Relaxed structures from a DFT study of these cases:
- HfCl4 adsorbed on a full inhibitor layer of 1,2-ethanedithiol (bound by ethanedithiol → C2H4* + 2 S* + H2; 2.0 per nm²) on bare W(110)
- the reaction HfCl4 → HfCl3* + Cl* at a full inhibitor layer of 1,2-ethanedithiol (bound by ethanedithiol → C2H4* + 2 S* + H2; 2.0 per nm²) on bare W(110)
- the reaction [S]* + HfCl4 → Cl* + [S]HfCl3* at a full inhibitor layer of 1,2-ethanedithiol (bound by ethanedithiol → C2H4* + 2 S* + H2; 2.0 per nm²) on bare W(110)
- HfCl4 adsorbed on a full inhibitor layer of 1,2-ethanedithiol (bound by ethanedithiol → C2H4* + 2 S* + H2; 2.0 per nm²), less one molecule per cell, on bare W(110)
- the reaction HfCl4 → HfCl3* + Cl* at a full inhibitor layer of 1,2-ethanedithiol (bound by ethanedithiol → C2H4* + 2 S* + H2; 2.0 per nm²), less one molecule per cell, on bare W(110)

They can include metastable forms and reference structures, such as a clean host or a free molecule. Learned potentials proposed many of the starting structures, and made any amorphous part.

A slab (C6Cl4H12HfS6W84), relaxed in r2SCAN+rVV10 with the first 42 atoms held:
113
Lattice="12.9382 0 0 -5.9863 11.47 0 0 0 27.5" pbc="T T F"
W 3.862 0.273 6
W 11.586 0.819 6
W 6.373 1.365 6
W 1.159 1.912 6
W 8.883 2.458 6
W 3.669 3.004 6
W -1.545 3.55 6
W 6.179 4.096 6
W 0.965 4.643 6
W 8.69 5.189 6
W 3.476 5.735 6
W -1.738 6.281 6
W 5.986 6.827 6
W 0.772 7.374 6
W 8.497 7.92 6
W 3.283 8.466 6
W -1.931 9.012 6
W 5.793 9.558 6
W 0.579 10.104 6
W -4.635 10.651 6
W 3.09 11.197 6
W 0 0 8.235
W 7.724 0.546 8.235
W 2.51 1.092 8.235
W 10.235 1.639 8.235
W 5.021 2.185 8.235
W -0.193 2.731 8.235
W 7.531 3.277 8.235
W 2.317 3.823 8.235
W 10.042 4.37 8.235
W 4.828 4.916 8.235
W -0.386 5.462 8.235
W 7.338 6.008 8.235
W 2.124 6.554 8.235
W -3.09 7.101 8.235
W 4.635 7.647 8.235
W -0.579 8.193 8.235
W 7.145 8.739 8.235
W 1.931 9.285 8.235
W -3.283 9.832 8.235
W 4.441 10.378 8.235
W -0.772 10.924 8.235
W 11.614 0.812 10.433
W 1.136 1.915 10.434
W 6.002 6.823 10.444
W 3.282 8.461 10.438
W 3.843 0.283 10.45
W 6.372 1.37 10.516
W 8.894 2.459 10.472
W 3.664 3.019 10.485
W -1.554 3.548 10.476
W 6.163 4.1 10.48
W 0.954 4.63 10.474
W 8.722 5.173 10.458
W 3.469 5.748 10.469
W -1.738 6.269 10.473
W 0.779 7.394 10.47
W 8.492 7.918 10.49
W -1.93 9.015 10.51
W 5.802 9.548 10.497
W 0.581 10.118 10.454
W -4.628 10.643 10.484
W 3.075 11.179 10.474
W 2.431 1.126 12.575
W 10.25 1.591 12.562
W -0.364 5.446 12.58
W 7.431 5.996 12.59
W 4.468 10.395 12.627
W 7.773 0.556 12.719
W 4.963 2.148 12.687
W 7.459 3.309 12.727
W 2.326 3.852 12.695
W 4.871 4.927 12.684
W 2.084 6.527 12.65
W -3.048 7.121 12.748
W 4.588 7.664 12.658
W -0.606 8.147 12.661
W 7.08 8.726 12.689
W 1.945 9.287 12.71
W -3.244 9.818 12.651
W -0.716 10.902 12.696
W -0.219 2.718 12.769
W 10.022 4.329 12.763
W 6.905 11.428 12.752
S 3.867 0.554 14.388
S 8.954 2.384 14.387
C -1.101 4.207 14.354
S 6.157 6.895 14.359
S 2.945 7.889 14.436
S 5.748 3.559 14.505
S 0.887 10.558 14.467
C -1.905 7.62 14.64
C -3.174 8.371 14.628
C 5.678 10.937 14.613
H -2.175 4.423 14.692
H -0.498 5.077 14.729
C 7.005 10.302 14.665
H -1.012 8.268 14.814
H -3.051 9.457 14.83
H 4.838 10.214 14.765
C -0.614 2.902 14.9
H 6.983 9.218 14.884
H 11.499 0.34 15.236
Cl 2.516 3.979 15.19
H -1.839 6.764 15.307
H -3.984 7.998 15.253
H -5.164 10.764 15.283
H 11.546 2.324 15.388
H 0.28 2.968 15.514
Hf 4.226 2.456 16.415
Cl 6.07 1.173 17.042
Cl 2.426 1.308 17.396
Cl 4.546 4.204 17.908

A slab (C6Cl4H12HfS6W84), relaxed in r2SCAN+rVV10 with the first 42 atoms held:
113
Lattice="12.9382 0 0 -5.9863 11.47 0 0 0 27.5" pbc="T T F"
W 3.862 0.273 6
W 11.586 0.819 6
W 6.373 1.365 6
W 1.159 1.912 6
W 8.883 2.458 6
W 3.669 3.004 6
W -1.545 3.55 6
W 6.179 4.096 6
W 0.965 4.643 6
W 8.69 5.189 6
W 3.476 5.735 6
W -1.738 6.281 6
W 5.986 6.827 6
W 0.772 7.374 6
W 8.497 7.92 6
W 3.283 8.466 6
W -1.931 9.012 6
W 5.793 9.558 6
W 0.579 10.104 6
W -4.635 10.651 6
W 3.09 11.197 6
W 0 0 8.235
W 7.724 0.546 8.235
W 2.51 1.092 8.235
W 10.235 1.639 8.235
W 5.021 2.185 8.235
W -0.193 2.731 8.235
W 7.531 3.277 8.235
W 2.317 3.823 8.235
W 10.042 4.37 8.235
W 4.828 4.916 8.235
W -0.386 5.462 8.235
W 7.338 6.008 8.235
W 2.124 6.554 8.235
W -3.09 7.101 8.235
W 4.635 7.647 8.235
W -0.579 8.193 8.235
W 7.145 8.739 8.235
W 1.931 9.285 8.235
W -3.283 9.832 8.235
W 4.441 10.378 8.235
W -0.772 10.924 8.235
W 3.832 0.287 10.449
W 11.602 0.83 10.449
W 1.127 1.905 10.434
W -1.534 3.543 10.446
W 8.721 5.175 10.438
W 3.278 8.47 10.422
W 0.579 10.115 10.438
W 6.367 1.377 10.516
W 8.891 2.445 10.474
W 3.678 3.026 10.482
W 6.171 4.098 10.5
W 0.969 4.638 10.468
W 3.484 5.754 10.473
W -1.731 6.291 10.467
W 6.002 6.819 10.471
W 0.777 7.392 10.467
W 8.493 7.908 10.515
W -1.94 9.005 10.526
W 5.804 9.556 10.496
W -4.632 10.636 10.482
W 3.08 11.194 10.47
W 10.022 4.412 12.545
W 2.436 1.108 12.557
W 10.24 1.681 12.63
W 2.322 3.871 12.635
W -0.346 5.444 12.614
W 7.494 5.964 12.609
W 4.535 7.737 12.636
W 4.463 10.418 12.61
W 7.746 0.506 12.713
W 4.939 2.126 12.712
W -0.168 2.766 12.725
W 4.855 4.909 12.736
W 2.085 6.508 12.655
W -0.589 8.154 12.676
W 7.085 8.737 12.686
W 1.948 9.289 12.707
W -3.238 9.829 12.68
W -0.721 10.899 12.658
W 7.475 3.25 12.751
W 6.9 11.428 12.753
W -3.009 7.184 12.907
S 5.985 6.76 14.288
S 3.815 0.443 14.357
S 8.729 1.964 14.441
S 2.899 7.869 14.445
S 5.763 3.467 14.545
S 0.82 10.494 14.459
C 1.01 3.299 14.579
C -0.245 4.062 14.569
C 5.65 10.974 14.609
H 1.923 3.962 14.691
H -0.061 5.178 14.663
C -1.758 7.809 14.721
C -3.064 8.505 14.729
H 4.777 10.281 14.741
C 6.949 10.281 14.666
Cl 9.23 5.499 14.75
H -0.899 8.505 14.832
H 6.888 9.198 14.898
H -2.975 9.598 14.874
H 11.488 0.376 15.239
H -1.045 3.777 15.25
H 1.112 2.46 15.263
H -5.206 10.712 15.289
H -1.631 6.982 15.412
H -3.829 8.139 15.409
Hf 6.364 5.221 16.346
Cl 4.275 5.196 17.311
Cl 7.321 7.14 17.326
Cl 7.647 3.638 17.465

A slab (C6Cl4H12HfS6W84), relaxed in r2SCAN+rVV10 with the first 42 atoms held:
113
Lattice="12.9382 0 0 -5.9863 11.47 0 0 0 27.5" pbc="T T F"
W 3.862 0.273 6
W 11.586 0.819 6
W 6.373 1.365 6
W 1.159 1.912 6
W 8.883 2.458 6
W 3.669 3.004 6
W -1.545 3.55 6
W 6.179 4.096 6
W 0.965 4.643 6
W 8.69 5.189 6
W 3.476 5.735 6
W -1.738 6.281 6
W 5.986 6.827 6
W 0.772 7.374 6
W 8.497 7.92 6
W 3.283 8.466 6
W -1.931 9.012 6
W 5.793 9.558 6
W 0.579 10.104 6
W -4.635 10.651 6
W 3.09 11.197 6
W 0 0 8.235
W 7.724 0.546 8.235
W 2.51 1.092 8.235
W 10.235 1.639 8.235
W 5.021 2.185 8.235
W -0.193 2.731 8.235
W 7.531 3.277 8.235
W 2.317 3.823 8.235
W 10.042 4.37 8.235
W 4.828 4.916 8.235
W -0.386 5.462 8.235
W 7.338 6.008 8.235
W 2.124 6.554 8.235
W -3.09 7.101 8.235
W 4.635 7.647 8.235
W -0.579 8.193 8.235
W 7.145 8.739 8.235
W 1.931 9.285 8.235
W -3.283 9.832 8.235
W 4.441 10.378 8.235
W -0.772 10.924 8.235
W 3.844 0.284 10.45
W 11.615 0.812 10.432
W 1.136 1.915 10.434
W 6.003 6.824 10.444
W 3.283 8.461 10.437
W 6.372 1.369 10.515
W 8.893 2.458 10.471
W 3.663 3.019 10.484
W -1.555 3.548 10.475
W 6.163 4.102 10.478
W 0.953 4.63 10.475
W 8.721 5.172 10.458
W 3.468 5.747 10.471
W -1.739 6.268 10.474
W 0.78 7.394 10.471
W 8.493 7.918 10.49
W -1.93 9.013 10.51
W 5.802 9.548 10.496
W 0.581 10.117 10.454
W -4.628 10.644 10.482
W 3.076 11.18 10.472
W 2.437 1.118 12.576
W 10.249 1.591 12.561
W -0.368 5.447 12.584
W 7.43 5.999 12.592
W -3.25 9.816 12.645
W 4.468 10.396 12.627
W 7.773 0.556 12.72
W 4.967 2.152 12.686
W 7.462 3.31 12.724
W 2.325 3.85 12.698
W 4.865 4.926 12.683
W 2.083 6.525 12.65
W 4.592 7.663 12.659
W -0.61 8.149 12.663
W 7.082 8.727 12.692
W 1.946 9.291 12.706
W -0.723 10.907 12.698
W -0.219 2.719 12.769
W 10.023 4.329 12.762
W -3.048 7.117 12.75
W 6.909 11.43 12.752
S 3.88 0.582 14.396
S 8.943 2.366 14.388
C -1.107 4.205 14.358
S 6.167 6.909 14.364
S 2.946 7.891 14.434
S 5.754 3.57 14.501
S 0.881 10.551 14.464
C -1.916 7.63 14.644
C -3.179 8.39 14.623
C 5.674 10.943 14.613
H -2.179 4.42 14.698
H -0.504 5.073 14.737
C 7.002 10.311 14.667
H -1.017 8.271 14.817
H -3.043 9.478 14.811
H 4.836 10.218 14.764
C -0.619 2.897 14.898
H 6.982 9.227 14.888
H 11.492 0.346 15.233
Cl 2.52 3.943 15.194
H -1.859 6.776 15.313
H -3.989 8.033 15.257
H -5.167 10.776 15.284
H 11.539 2.319 15.384
H 0.273 2.962 15.515
Hf 4.255 2.453 16.425
Cl 6.123 1.199 17.037
Cl 2.49 1.282 17.44
Cl 4.572 4.219 17.9

A slab (C6H12S6W84), relaxed in r2SCAN+rVV10 with the first 42 atoms held:
108
Lattice="12.9382 0 0 -5.9863 11.47 0 0 0 22.5" pbc="T T F"
W 3.862 0.273 6
W 11.586 0.819 6
W 6.373 1.365 6
W 1.159 1.912 6
W 8.883 2.458 6
W 3.669 3.004 6
W -1.545 3.55 6
W 6.179 4.096 6
W 0.965 4.643 6
W 8.69 5.189 6
W 3.476 5.735 6
W -1.738 6.281 6
W 5.986 6.827 6
W 0.772 7.374 6
W 8.497 7.92 6
W 3.283 8.466 6
W -1.931 9.012 6
W 5.793 9.558 6
W 0.579 10.104 6
W -4.635 10.651 6
W 3.09 11.197 6
W 0 0 8.235
W 7.724 0.546 8.235
W 2.51 1.092 8.235
W 10.235 1.639 8.235
W 5.021 2.185 8.235
W -0.193 2.731 8.235
W 7.531 3.277 8.235
W 2.317 3.823 8.235
W 10.042 4.37 8.235
W 4.828 4.916 8.235
W -0.386 5.462 8.235
W 7.338 6.008 8.235
W 2.124 6.554 8.235
W -3.09 7.101 8.235
W 4.635 7.647 8.235
W -0.579 8.193 8.235
W 7.145 8.739 8.235
W 1.931 9.285 8.235
W -3.283 9.832 8.235
W 4.441 10.378 8.235
W -0.772 10.924 8.235
W 11.602 0.819 10.436
W 1.127 1.905 10.432
W 3.281 8.465 10.444
W 0.584 10.118 10.449
W 3.836 0.276 10.45
W 6.372 1.371 10.515
W 8.892 2.454 10.466
W 3.673 3.023 10.479
W -1.551 3.548 10.464
W 6.159 4.095 10.495
W 0.961 4.637 10.473
W 8.72 5.175 10.46
W 3.478 5.755 10.469
W -1.732 6.282 10.457
W 5.998 6.821 10.457
W 0.78 7.391 10.472
W 8.491 7.919 10.489
W -1.933 9.018 10.511
W 5.8 9.55 10.497
W -4.627 10.636 10.483
W 3.08 11.188 10.477
W 2.448 1.107 12.559
W 10.264 1.633 12.594
W 2.316 3.872 12.631
W 9.988 4.383 12.64
W -0.374 5.42 12.622
W 7.411 6.01 12.595
W 4.466 10.418 12.631
W 7.765 0.56 12.709
W 4.959 2.122 12.696
W -0.152 2.743 12.716
W 7.461 3.3 12.74
W 2.095 6.516 12.665
W 4.587 7.678 12.67
W -0.598 8.137 12.65
W 7.087 8.736 12.69
W 1.944 9.291 12.726
W -3.221 9.832 12.685
W -0.692 10.889 12.689
W 6.901 11.429 12.737
W 4.818 4.904 12.752
W -3.054 7.126 12.754
S 3.746 0.307 14.362
S 9.162 2.725 14.4
S 6.148 6.889 14.375
S 2.939 7.894 14.448
S 5.759 3.486 14.494
S 0.913 10.621 14.481
C 1.03 3.264 14.565
C -0.232 4.023 14.571
C -1.847 7.605 14.634
C 5.684 10.984 14.617
H 1.935 3.941 14.681
H -0.037 5.133 14.679
C -3.149 8.299 14.655
C 7 10.32 14.663
H -0.981 8.295 14.794
H 4.832 10.273 14.772
H 6.956 9.238 14.891
H -3.078 9.384 14.87
H 11.514 0.394 15.233
H 1.144 2.423 15.245
H -1.023 3.721 15.255
H -1.731 6.738 15.278
H -3.943 7.879 15.271
H -5.152 10.768 15.269

A slab (C6Cl4H12HfS6W84), relaxed in r2SCAN+rVV10 with the first 42 atoms held:
113
Lattice="12.9382 0 0 -5.9863 11.47 0 0 0 27.5" pbc="T T F"
W 3.862 0.273 6
W 11.586 0.819 6
W 6.373 1.365 6
W 1.159 1.912 6
W 8.883 2.458 6
W 3.669 3.004 6
W -1.545 3.55 6
W 6.179 4.096 6
W 0.965 4.643 6
W 8.69 5.189 6
W 3.476 5.735 6
W -1.738 6.281 6
W 5.986 6.827 6
W 0.772 7.374 6
W 8.497 7.92 6
W 3.283 8.466 6
W -1.931 9.012 6
W 5.793 9.558 6
W 0.579 10.104 6
W -4.635 10.651 6
W 3.09 11.197 6
W 0 0 8.235
W 7.724 0.546 8.235
W 2.51 1.092 8.235
W 10.235 1.639 8.235
W 5.021 2.185 8.235
W -0.193 2.731 8.235
W 7.531 3.277 8.235
W 2.317 3.823 8.235
W 10.042 4.37 8.235
W 4.828 4.916 8.235
W -0.386 5.462 8.235
W 7.338 6.008 8.235
W 2.124 6.554 8.235
W -3.09 7.101 8.235
W 4.635 7.647 8.235
W -0.579 8.193 8.235
W 7.145 8.739 8.235
W 1.931 9.285 8.235
W -3.283 9.832 8.235
W 4.441 10.378 8.235
W -0.772 10.924 8.235
W 3.839 0.272 10.439
W 11.611 0.81 10.432
W 1.121 1.904 10.407
W 3.277 8.466 10.446
W 0.573 10.123 10.44
W 6.368 1.374 10.513
W 8.899 2.466 10.466
W 3.672 3.033 10.493
W -1.551 3.551 10.472
W 6.165 4.098 10.484
W 0.968 4.644 10.476
W 8.724 5.175 10.459
W 3.482 5.762 10.516
W -1.735 6.271 10.471
W 5.996 6.8 10.453
W 0.793 7.403 10.468
W 8.495 7.919 10.489
W -1.934 9.015 10.505
W 5.8 9.555 10.503
W -4.624 10.637 10.491
W 3.076 11.18 10.483
W -0.344 5.46 12.549
W 2.399 1.164 12.556
W 10.274 1.582 12.552
W 2.281 3.781 12.585
W 7.413 6.007 12.593
W 4.667 7.694 12.634
W 7.776 0.607 12.688
W 4.94 2.111 12.672
W 7.438 3.353 12.71
W 2.148 6.584 12.747
W -3.054 7.115 12.744
W -0.595 8.147 12.654
W 7.111 8.731 12.678
W 1.875 9.32 12.705
W -3.209 9.824 12.678
W 4.454 10.377 12.672
W -0.709 10.88 12.679
W 6.878 11.419 12.749
W -0.205 2.729 12.788
W 10.028 4.325 12.753
W 4.874 4.936 12.918
S 3.65 0.275 14.337
S 9.024 2.472 14.337
C -1.067 4.252 14.342
S 6.077 6.747 14.406
S 3.137 8.235 14.404
S 0.92 10.725 14.516
S 5.85 3.338 14.551
Cl 2.918 4.998 14.615
C -1.873 7.589 14.622
C -3.16 8.299 14.644
C 5.744 10.953 14.646
H -2.134 4.443 14.698
H -0.49 5.164 14.659
C 7.048 10.258 14.654
H -0.994 8.272 14.776
C -0.487 3.004 14.922
H 6.977 9.176 14.882
H -3.074 9.381 14.868
H 4.883 10.288 14.864
H 11.634 0.38 15.249
H -1.763 6.738 15.288
H -3.957 7.888 15.259
H -5.09 10.682 15.259
H -1.199 2.392 15.468
H 0.431 3.154 15.488
Hf 5.481 0.974 16.084
Cl 3.872 2.328 17.112
Cl 7.415 1.577 17.239
Cl -1.058 10.491 17.265

A slab (C6Cl4H12HfS6W84), relaxed in r2SCAN+rVV10 with the first 42 atoms held:
113
Lattice="12.9382 0 0 -5.9863 11.47 0 0 0 27.5" pbc="T T F"
W 3.862 0.273 6
W 11.586 0.819 6
W 6.373 1.365 6
W 1.159 1.912 6
W 8.883 2.458 6
W 3.669 3.004 6
W -1.545 3.55 6
W 6.179 4.096 6
W 0.965 4.643 6
W 8.69 5.189 6
W 3.476 5.735 6
W -1.738 6.281 6
W 5.986 6.827 6
W 0.772 7.374 6
W 8.497 7.92 6
W 3.283 8.466 6
W -1.931 9.012 6
W 5.793 9.558 6
W 0.579 10.104 6
W -4.635 10.651 6
W 3.09 11.197 6
W 0 0 8.235
W 7.724 0.546 8.235
W 2.51 1.092 8.235
W 10.235 1.639 8.235
W 5.021 2.185 8.235
W -0.193 2.731 8.235
W 7.531 3.277 8.235
W 2.317 3.823 8.235
W 10.042 4.37 8.235
W 4.828 4.916 8.235
W -0.386 5.462 8.235
W 7.338 6.008 8.235
W 2.124 6.554 8.235
W -3.09 7.101 8.235
W 4.635 7.647 8.235
W -0.579 8.193 8.235
W 7.145 8.739 8.235
W 1.931 9.285 8.235
W -3.283 9.832 8.235
W 4.441 10.378 8.235
W -0.772 10.924 8.235
W 3.843 0.267 10.449
W 11.615 0.816 10.428
W 1.127 1.899 10.412
W 6.369 1.371 10.514
W 8.901 2.47 10.459
W 3.672 3.029 10.488
W -1.551 3.555 10.469
W 6.165 4.099 10.48
W 0.966 4.64 10.476
W 8.719 5.175 10.454
W 3.477 5.761 10.511
W -1.736 6.274 10.468
W 5.986 6.807 10.461
W 0.791 7.399 10.473
W 8.488 7.924 10.483
W 3.272 8.465 10.454
W -1.936 9.014 10.503
W 5.8 9.557 10.499
W 0.576 10.115 10.454
W -4.622 10.641 10.493
W 3.074 11.181 10.476
W 10.281 1.607 12.548
W 2.416 1.147 12.593
W 2.28 3.758 12.576
W -0.356 5.449 12.551
W 7.411 6.01 12.592
W 4.639 7.723 12.649
W 4.468 10.412 12.637
W 7.807 0.618 12.67
W 4.941 2.115 12.676
W 7.432 3.353 12.712
W 2.133 6.554 12.745
W -3.077 7.11 12.717
W -0.6 8.147 12.677
W 7.1 8.739 12.676
W 1.877 9.296 12.746
W -3.202 9.84 12.681
W -0.701 10.862 12.694
W 6.896 11.43 12.749
W -0.202 2.728 12.794
W 10.017 4.331 12.752
W 4.868 4.933 12.879
S 8.998 2.456 14.344
C -1.08 4.255 14.347
S 3.736 0.306 14.352
S 6.087 6.76 14.389
S 5.819 3.378 14.505
S 3.088 8.095 14.454
S 0.949 10.86 14.503
Cl 2.946 4.94 14.595
C -1.971 7.524 14.577
C -3.204 8.31 14.615
C 5.709 10.96 14.627
H -2.148 4.434 14.703
H -0.51 5.166 14.675
H -1.046 8.197 14.681
C 7.013 10.27 14.655
H -3.042 9.392 14.821
H 4.844 10.281 14.808
C -0.488 3.013 14.926
H 6.941 9.187 14.878
H 11.575 0.373 15.246
H -1.844 6.712 15.285
H -4.007 7.958 15.258
H -5.132 10.694 15.269
H -1.191 2.392 15.474
H 0.426 3.181 15.494
Hf 1.103 8.804 16.007
Cl 0.783 6.55 16.633
Cl -0.853 9.58 17.058
Cl 2.7 9.669 17.449

A slab (C6ClH12S5W84), relaxed in r2SCAN+rVV10 with the first 42 atoms held:
108
Lattice="12.9382 0 0 -5.9863 11.47 0 0 0 27.5" pbc="T T F"
W 3.862 0.273 6
W 11.586 0.819 6
W 6.373 1.365 6
W 1.159 1.912 6
W 8.883 2.458 6
W 3.669 3.004 6
W -1.545 3.55 6
W 6.179 4.096 6
W 0.965 4.643 6
W 8.69 5.189 6
W 3.476 5.735 6
W -1.738 6.281 6
W 5.986 6.827 6
W 0.772 7.374 6
W 8.497 7.92 6
W 3.283 8.466 6
W -1.931 9.012 6
W 5.793 9.558 6
W 0.579 10.104 6
W -4.635 10.651 6
W 3.09 11.197 6
W 0 0 8.235
W 7.724 0.546 8.235
W 2.51 1.092 8.235
W 10.235 1.639 8.235
W 5.021 2.185 8.235
W -0.193 2.731 8.235
W 7.531 3.277 8.235
W 2.317 3.823 8.235
W 10.042 4.37 8.235
W 4.828 4.916 8.235
W -0.386 5.462 8.235
W 7.338 6.008 8.235
W 2.124 6.554 8.235
W -3.09 7.101 8.235
W 4.635 7.647 8.235
W -0.579 8.193 8.235
W 7.145 8.739 8.235
W 1.931 9.285 8.235
W -3.283 9.832 8.235
W 4.441 10.378 8.235
W -0.772 10.924 8.235
W 3.847 0.272 10.449
W 11.616 0.817 10.432
W 1.128 1.903 10.419
W 3.286 8.463 10.411
W 6.372 1.373 10.519
W 8.894 2.467 10.474
W 3.669 3.03 10.502
W -1.558 3.553 10.474
W 6.16 4.096 10.493
W 0.957 4.628 10.475
W 8.709 5.181 10.475
W 3.472 5.749 10.482
W -1.739 6.273 10.471
W 5.981 6.81 10.476
W 0.786 7.391 10.462
W 8.494 7.92 10.49
W -1.926 9.013 10.517
W 5.808 9.559 10.485
W 0.594 10.105 10.467
W -4.618 10.642 10.499
W 3.079 11.191 10.467
W -0.374 5.447 12.547
W 2.429 1.152 12.597
W 10.256 1.596 12.552
W 2.268 3.768 12.602
W 7.418 6.018 12.619
W 2.161 6.578 12.641
W 4.594 7.727 12.611
W 4.455 10.363 12.629
W 7.765 0.566 12.7
W 4.942 2.117 12.71
W 7.418 3.331 12.731
W -0.583 8.145 12.683
W 7.108 8.739 12.664
W 1.989 9.244 12.656
W -3.214 9.84 12.692
W -0.719 10.899 12.672
W 6.895 11.442 12.738
W -0.208 2.731 12.798
W 10.002 4.334 12.769
W -3.05 7.134 12.757
W 4.849 4.958 12.878
S 3.732 0.276 14.374
S 8.982 2.427 14.364
C -1.088 4.254 14.358
S 5.983 6.829 14.368
S 0.928 10.47 14.424
S 5.794 3.419 14.524
Cl 2.888 5.111 14.594
C 6.982 10.288 14.645
C 5.664 10.944 14.585
H -2.155 4.438 14.718
H -0.517 5.17 14.673
C -1.904 7.602 14.655
C -3.191 8.319 14.651
H 4.813 10.215 14.719
H -1.024 8.265 14.836
C -0.498 3.007 14.932
H 6.941 9.202 14.861
H -3.104 9.407 14.857
H 11.479 0.34 15.217
H -1.822 6.739 15.308
H -3.998 7.921 15.263
H -5.185 10.733 15.273
H -1.205 2.384 15.473
H 0.417 3.165 15.499

A slab (C4Cl4H8HfS4W84), relaxed in r2SCAN+rVV10 with the first 42 atoms held:
105
Lattice="12.9382 0 0 -5.9863 11.47 0 0 0 25" pbc="T T F"
W 3.862 0.273 6
W 11.586 0.819 6
W 6.373 1.365 6
W 1.159 1.912 6
W 8.883 2.458 6
W 3.669 3.004 6
W -1.545 3.55 6
W 6.179 4.096 6
W 0.965 4.643 6
W 8.69 5.189 6
W 3.476 5.735 6
W -1.738 6.281 6
W 5.986 6.827 6
W 0.772 7.374 6
W 8.497 7.92 6
W 3.283 8.466 6
W -1.931 9.012 6
W 5.793 9.558 6
W 0.579 10.104 6
W -4.635 10.651 6
W 3.09 11.197 6
W 0 0 8.235
W 7.724 0.546 8.235
W 2.51 1.092 8.235
W 10.235 1.639 8.235
W 5.021 2.185 8.235
W -0.193 2.731 8.235
W 7.531 3.277 8.235
W 2.317 3.823 8.235
W 10.042 4.37 8.235
W 4.828 4.916 8.235
W -0.386 5.462 8.235
W 7.338 6.008 8.235
W 2.124 6.554 8.235
W -3.09 7.101 8.235
W 4.635 7.647 8.235
W -0.579 8.193 8.235
W 7.145 8.739 8.235
W 1.931 9.285 8.235
W -3.283 9.832 8.235
W 4.441 10.378 8.235
W -0.772 10.924 8.235
W 0.573 10.11 10.439
W 3.849 0.271 10.489
W 11.599 0.826 10.467
W 6.369 1.363 10.495
W 1.139 1.9 10.466
W 8.867 2.444 10.486
W 3.67 3.001 10.476
W -1.554 3.541 10.475
W 6.167 4.096 10.463
W 0.96 4.628 10.478
W 8.709 5.191 10.462
W 3.479 5.742 10.485
W -1.731 6.289 10.456
W 5.99 6.807 10.456
W 0.776 7.375 10.461
W 8.492 7.921 10.478
W 3.279 8.475 10.455
W -1.937 9.006 10.486
W 5.8 9.543 10.481
W -4.641 10.657 10.47
W 3.082 11.197 10.487
W 2.458 1.049 12.641
W 2.325 3.86 12.644
W 10.037 4.416 12.613
W -0.356 5.421 12.619
W 7.358 6.003 12.63
W 2.103 6.51 12.618
W 7.139 8.748 12.59
W 1.885 9.265 12.634
W 4.433 10.421 12.625
W -0.737 10.864 12.641
W 10.233 1.613 12.664
W 5.041 2.215 12.679
W -0.16 2.716 12.736
W 7.503 3.246 12.653
W 4.814 4.888 12.693
W -3.089 7.128 12.75
W 4.612 7.651 12.688
W -0.581 8.195 12.67
W -3.289 9.79 12.66
W 7.7 0.506 12.771
W 6.939 11.45 12.755
S 4.124 0.695 14.357
S 9.203 3.049 14.389
S 5.798 6.366 14.413
S 3.519 9.011 14.398
C 1.013 3.265 14.574
C -0.226 4.057 14.553
H 0.005 5.166 14.649
C -1.895 7.643 14.609
C -3.157 8.404 14.628
H 1.939 3.913 14.689
H -0.988 8.308 14.742
H -3.011 9.5 14.793
H -1.022 3.786 15.239
Cl 6.709 10.826 15.179
Cl 7.756 0.334 15.313
H 1.087 2.438 15.279
H -1.802 6.794 15.281
H -3.953 8.066 15.289
Hf 10.274 0.228 15.471
Cl 11.152 1.959 16.796
Cl 4.07 10.29 17.349

A slab (C4Cl4H8HfS4W84), relaxed in r2SCAN+rVV10 with the first 42 atoms held:
105
Lattice="12.9382 0 0 -5.9863 11.47 0 0 0 25" pbc="T T F"
W 3.862 0.273 6
W 11.586 0.819 6
W 6.373 1.365 6
W 1.159 1.912 6
W 8.883 2.458 6
W 3.669 3.004 6
W -1.545 3.55 6
W 6.179 4.096 6
W 0.965 4.643 6
W 8.69 5.189 6
W 3.476 5.735 6
W -1.738 6.281 6
W 5.986 6.827 6
W 0.772 7.374 6
W 8.497 7.92 6
W 3.283 8.466 6
W -1.931 9.012 6
W 5.793 9.558 6
W 0.579 10.104 6
W -4.635 10.651 6
W 3.09 11.197 6
W 0 0 8.235
W 7.724 0.546 8.235
W 2.51 1.092 8.235
W 10.235 1.639 8.235
W 5.021 2.185 8.235
W -0.193 2.731 8.235
W 7.531 3.277 8.235
W 2.317 3.823 8.235
W 10.042 4.37 8.235
W 4.828 4.916 8.235
W -0.386 5.462 8.235
W 7.338 6.008 8.235
W 2.124 6.554 8.235
W -3.09 7.101 8.235
W 4.635 7.647 8.235
W -0.579 8.193 8.235
W 7.145 8.739 8.235
W 1.931 9.285 8.235
W -3.283 9.832 8.235
W 4.441 10.378 8.235
W -0.772 10.924 8.235
W -1.734 6.29 10.446
W 0.592 10.121 10.444
W 3.855 0.271 10.488
W 11.599 0.809 10.477
W 6.372 1.362 10.499
W 1.136 1.901 10.458
W 8.853 2.451 10.463
W 3.674 2.994 10.463
W -1.558 3.536 10.469
W 6.158 4.096 10.46
W 0.951 4.617 10.458
W 8.7 5.192 10.458
W 3.482 5.732 10.469
W 5.996 6.828 10.466
W 0.771 7.378 10.451
W 8.489 7.924 10.487
W 3.277 8.469 10.48
W -1.934 9.011 10.493
W 5.788 9.554 10.502
W -4.637 10.651 10.466
W 3.091 11.201 10.497
W 2.474 1.069 12.617
W 10.213 1.666 12.615
W 7.504 3.259 12.649
W 2.321 3.832 12.628
W 10.031 4.441 12.598
W 4.805 4.843 12.621
W -0.376 5.428 12.607
W 7.335 5.987 12.633
W 2.076 6.466 12.612
W -0.606 8.195 12.649
W 7.119 8.764 12.645
W -0.7 10.866 12.641
W 5.049 2.186 12.689
W -3.063 7.137 12.747
W 4.595 7.635 12.7
W 1.913 9.286 12.655
W -3.299 9.806 12.671
W 4.471 10.391 12.722
W 6.944 11.461 12.747
W 7.74 0.47 12.826
W -0.168 2.77 12.761
S 4.072 0.601 14.352
S 9.192 3.117 14.396
S 6.319 7.219 14.404
S 2.773 7.814 14.385
C 1.084 3.377 14.576
C -0.196 4.103 14.585
H -0.023 5.223 14.648
C -1.867 7.659 14.605
C -3.152 8.379 14.636
H 1.968 4.084 14.659
H -0.983 8.351 14.735
H -3.057 9.474 14.828
Cl 0.056 0.355 15.221
Cl 7.885 0.43 15.347
Hf 10.447 0.893 15.258
H 1.219 2.567 15.284
H -0.951 3.827 15.317
H -1.75 6.804 15.265
H -3.94 7.993 15.278
Cl 4.538 9.985 15.325
Cl 10.833 2.079 17.273
